Relaxed surfaces of Pb3Zr6C4 (P-6m2)

Miller indices refer to the conventional cell with roughly a = 3.4 Å, c = 23.2 Å. A slab's termination, or an adsorbate's site, needn't be the most stable one. Unless it was free, the lattice is the bulk crystal's, which may come from another functional.

A (0001) slab (4 C, 3 Pb and 6 Zr atoms), relaxed in r2SCAN:
13
Lattice="3.3884 0 0 -1.6942 2.9345 0 0 0 35.2946" pbc="T T F"
Pb 0 0 7.314
Zr 1.694 0.978 10.029
C 0 1.956 11.184
Zr 0 0 12.589
C 1.694 0.978 13.998
Zr 0 1.956 15.142
Pb 0 0 17.647
Zr 0 1.956 20.153
C 1.694 0.978 21.297
Zr 0 0 22.705
C 0 1.956 24.111
Zr 1.694 0.978 25.265
Pb 0 0 27.98

A (10-10) slab (16 C, 12 Pb and 24 Zr atoms), relaxed in r2SCAN with the first 26 atoms held:
52
Lattice="3.3884 0 0 0 23.4514 0 0 0 29.6723" pbc="T T F"
C 1.694 3.642 12.391
Zr 1.694 7.605 12.391
Zr 1.694 15.846 12.391
C 1.694 19.809 12.391
Pb 0 0 13.369
Zr 0 5.05 13.369
Pb 0 10.147 13.369
Pb 0 13.304 13.369
Zr 0 18.402 13.369
Zr 1.694 2.494 14.347
C 1.694 6.449 14.347
C 1.694 17.002 14.347
Zr 1.694 20.957 14.347
C 0 3.642 15.325
Zr 0 7.605 15.325
Zr 0 15.846 15.325
C 0 19.809 15.325
Pb 1.694 0 16.303
Zr 1.694 5.05 16.303
Pb 1.694 10.147 16.303
Pb 1.694 13.304 16.303
Zr 1.694 18.402 16.303
Zr 0 2.494 17.282
C 0 6.449 17.282
C 0 17.002 17.282
Zr 0 20.957 17.282
Pb 0 0 7.379
Zr 1.694 2.507 8.637
Zr 1.694 20.944 8.637
C 0 3.674 9.45
C 0 19.777 9.45
Pb 1.694 0 10.348
Zr 1.694 5.004 10.578
Zr 1.694 18.448 10.578
C 0 6.459 11.449
C 0 16.992 11.449
Zr 0 2.461 11.452
Zr 0 20.991 11.452
C 1.694 3.646 18.228
Zr 1.694 7.664 18.212
Zr 1.694 15.787 18.212
C 1.694 19.805 18.228
Zr 0 5.096 19.091
Zr 0 18.356 19.091
Pb 0 10.17 19.301
Pb 0 13.281 19.301
C 1.694 6.442 20.206
C 1.694 17.009 20.206
Zr 0 7.606 21.024
Zr 0 15.846 21.024
Pb 1.694 10.106 22.252
Pb 1.694 13.345 22.252

A (20-23) slab (32 C, 24 Pb and 48 Zr atoms), relaxed in r2SCAN with the first 62 atoms held:
104
Lattice="3.3884 0 0 1.6942 47.7218 0 0 0 30.4533" pbc="T T F"
Zr 1.694 25.32 11.826
Pb 1.694 46.639 11.847
Zr 1.694 6.573 12.288
Pb 3.388 33.022 12.277
Zr 3.388 44.007 12.348
Zr 1.694 17.545 12.357
Zr 1.694 38.803 12.366
C 1.694 29.207 12.556
Zr 3.388 3.88 12.778
Pb 3.388 36.125 12.859
C 3.388 26.268 12.999
C 3.388 15.989 13.06
C 1.694 42.699 13.098
Zr 1.694 1.188 13.268
Pb 1.694 22.508 13.289
Pb 3.388 8.89 13.719
Zr 3.388 30.163 13.73
Zr 1.694 14.672 13.809
Zr 3.388 19.876 13.79
Zr 3.388 41.135 13.799
C 1.694 5.075 13.998
Zr 1.694 27.471 14.22
Pb 3.388 11.993 14.301
C 3.388 2.136 14.441
C 1.694 18.567 14.54
C 1.694 39.579 14.502
Zr 3.388 24.779 14.71
Pb 3.388 46.098 14.731
Zr 3.388 6.031 15.172
Zr 3.388 17.003 15.241
Pb 1.694 32.481 15.161
Zr 1.694 43.466 15.232
Zr 3.388 38.262 15.251
C 3.388 28.666 15.44
Zr 1.694 3.339 15.662
Pb 1.694 35.583 15.743
C 1.694 15.447 15.945
C 1.694 25.726 15.883
C 3.388 42.157 15.982
Zr 3.388 0.647 16.152
Pb 3.388 21.966 16.173
Pb 1.694 8.349 16.603
Zr 1.694 29.621 16.614
Zr 3.388 14.131 16.693
Zr 1.694 19.334 16.674
Zr 1.694 40.593 16.683
C 3.388 4.534 16.882
Zr 3.388 26.929 17.104
Pb 1.694 11.452 17.185
C 1.694 1.595 17.325
C 3.388 18.026 17.424
C 3.388 39.038 17.387
Zr 1.694 24.237 17.594
Pb 1.694 45.556 17.615
Pb 3.388 31.939 18.045
Zr 1.694 5.49 18.057
Zr 1.694 16.462 18.125
Zr 1.694 37.721 18.135
Zr 3.388 42.925 18.116
C 1.694 28.124 18.324
Zr 3.388 2.798 18.546
Pb 3.388 35.042 18.627
Zr 1.694 2.27 7.762
Pb 3.388 47.073 8.53
C 3.388 3.256 8.695
Zr 3.388 25.898 9.176
Zr 1.694 44.501 9.589
Pb 3.388 22.982 9.966
Zr 1.694 4.359 10.059
C 1.694 26.879 10.111
C 3.388 43.212 10.169
Zr 3.388 1.664 10.407
Zr 1.694 20.407 11.023
Zr 1.694 41.677 11.055
C 3.388 5.621 11.157
Zr 3.388 27.984 11.484
C 1.694 2.681 11.573
C 3.388 19.087 11.566
C 3.388 40.1 11.641
C 3.388 25.24 18.71
C 3.388 14.919 18.818
C 1.694 41.627 18.838
Pb 1.694 21.482 19.192
Zr 3.388 40.069 19.42
Pb 3.388 7.788 19.534
Zr 1.694 13.533 19.505
Zr 3.388 29.183 19.462
Zr 3.388 18.753 19.569
C 1.694 3.941 19.82
Zr 1.694 26.448 19.819
Pb 3.388 10.853 20.119
C 1.694 17.447 20.286
C 1.694 38.562 20.289
Zr 3.388 4.977 20.823
Zr 3.388 15.876 20.856
Zr 3.388 37.271 20.877
C 3.388 27.562 21.167
Pb 1.694 31.427 21.347
Pb 1.694 34.636 21.575
C 1.694 14.338 21.695
Zr 1.694 28.539 22.115
Zr 3.388 13.044 22.281
Pb 1.694 7.213 22.436
Pb 1.694 10.375 23.039

A (10-11) slab (16 C, 12 Pb and 24 Zr atoms), relaxed in r2SCAN with the first 31 atoms held:
52
Lattice="3.3884 0 0 1.6942 23.6343 0 0 0 30.8187" pbc="T T F"
C 3.388 19.413 11.901
Pb 1.694 12.837 12.064
C 3.388 5.913 12.183
Zr 1.694 17.895 12.697
C 1.694 3.007 12.805
Zr 1.694 6.939 13.297
Pb 1.694 22.906 13.324
C 3.388 16.385 13.493
Zr 3.388 4.282 13.951
Zr 3.388 20.309 13.984
Zr 1.694 15.116 14.32
Zr 1.694 1.625 14.604
Pb 3.388 9.34 14.583
C 1.694 19.049 14.812
Pb 3.388 12.472 14.975
C 1.694 5.549 15.095
Zr 3.388 17.531 15.608
C 3.388 2.642 15.717
Zr 3.388 6.575 16.209
Pb 3.388 22.541 16.235
C 1.694 16.021 16.405
Zr 1.694 3.918 16.862
Zr 1.694 19.945 16.896
Zr 3.388 14.752 17.232
Zr 3.388 1.26 17.516
Pb 1.694 8.976 17.495
C 3.388 18.684 17.724
Pb 1.694 12.108 17.887
C 3.388 5.185 18.007
Zr 1.694 17.166 18.52
C 1.694 2.278 18.629
Pb 3.388 0.031 7.373
Zr 3.388 21.034 8.313
Zr 1.694 2.347 8.931
C 1.694 19.78 8.977
C 3.388 3.393 9.889
Zr 3.388 18.319 9.926
Pb 3.388 23.289 10.332
C 1.694 16.783 10.604
Zr 1.694 20.713 11.122
Zr 1.694 4.587 11.169
Zr 3.388 15.531 11.401
Zr 3.388 1.953 11.726
Zr 1.694 6.29 19.096
C 3.388 15.702 19.378
Zr 3.388 3.599 19.614
Zr 1.694 14.415 20.013
Pb 3.388 8.654 20.673
C 1.694 4.791 20.856
Pb 3.388 11.84 20.91
Zr 3.388 5.763 21.886
Pb 1.694 8.005 23.536

A (20-21) slab (32 C, 24 Pb and 48 Zr atoms), relaxed in r2SCAN with the first 57 atoms held:
104
Lattice="3.3884 0 0 1.6942 46.9945 0 0 0 29.9893" pbc="T T F"
Zr 3.388 25.651 11.893
Zr 1.694 41.588 11.91
C 3.388 29.598 12.14
Zr 1.694 15.51 12.239
Pb 1.694 46.628 12.225
Zr 3.388 4.673 12.541
C 1.694 19.465 12.486
C 3.388 40.13 12.799
Pb 3.388 9.761 12.859
C 1.694 26.735 12.941
Zr 3.388 44.078 13.046
Pb 3.388 12.912 13.056
Zr 1.694 30.691 13.189
Zr 1.694 2.062 13.357
Zr 3.388 17.999 13.375
C 1.694 6.009 13.604
Pb 3.388 23.039 13.69
Zr 1.694 38.915 13.703
Zr 3.388 28.079 14.005
C 1.694 42.871 13.951
C 1.694 16.542 14.263
Pb 3.388 33.167 14.323
C 3.388 3.146 14.405
Zr 1.694 20.489 14.51
Pb 3.388 36.317 14.521
Zr 3.388 7.102 14.653
Zr 1.694 25.467 14.822
Zr 3.388 41.405 14.839
C 1.694 29.415 15.069
Zr 3.388 15.327 15.167
Pb 3.388 46.445 15.154
C 3.388 19.282 15.415
Zr 1.694 4.49 15.47
C 1.694 39.947 15.728
Pb 1.694 9.578 15.788
C 3.388 26.552 15.87
Pb 1.694 12.728 15.985
Zr 1.694 43.894 15.975
Zr 3.388 30.507 16.117
Zr 3.388 1.879 16.286
Zr 1.694 17.816 16.303
C 3.388 5.826 16.533
Pb 1.694 22.856 16.619
Zr 3.388 38.732 16.632
Zr 1.694 27.896 16.934
C 3.388 42.688 16.879
C 3.388 16.358 17.192
C 1.694 2.963 17.334
Pb 1.694 32.983 17.252
Zr 3.388 20.305 17.439
Pb 1.694 36.134 17.449
Zr 1.694 6.919 17.582
Zr 3.388 25.284 17.751
Zr 1.694 41.222 17.768
C 3.388 29.231 17.998
Zr 1.694 15.143 18.096
Pb 1.694 46.262 18.083
Zr 1.694 2.459 7.749
Pb 3.388 23.42 7.709
C 3.388 3.545 8.56
Zr 1.694 20.839 8.814
Pb 3.388 46.662 8.873
Zr 1.694 25.851 9.104
C 3.388 19.622 9.55
Zr 1.694 4.806 9.777
C 3.388 26.967 9.986
Zr 1.694 44.264 10.232
Zr 3.388 2.179 10.459
Zr 1.694 18.222 10.592
C 3.388 6.192 10.71
Pb 1.694 23.241 10.673
C 3.388 43.024 10.948
Zr 1.694 28.235 11.202
C 3.388 16.713 11.37
Pb 1.694 33.408 11.418
C 1.694 3.331 11.489
Zr 3.388 20.706 11.624
Pb 1.694 36.446 11.6
Zr 1.694 7.27 11.712
Zr 3.388 4.318 18.265
C 1.694 19.109 18.316
C 3.388 39.78 18.634
Pb 3.388 9.387 18.788
C 1.694 26.358 18.753
Zr 3.388 43.693 18.893
Pb 3.388 12.542 18.984
Zr 1.694 30.383 19.021
Zr 3.388 17.627 19.092
C 1.694 5.597 19.479
Zr 1.694 38.498 19.515
Zr 3.388 27.727 19.689
C 1.694 42.504 19.766
C 1.694 16.228 20.144
Zr 3.388 6.702 20.37
Zr 3.388 41.038 20.515
Pb 3.388 32.76 20.573
Pb 3.388 35.936 20.743
Zr 3.388 15.015 20.887
C 1.694 28.956 20.899
C 1.694 39.658 21.562
Pb 1.694 9.155 21.715
Zr 3.388 30.015 21.752
Pb 1.694 12.413 21.916
Zr 3.388 38.503 22.271
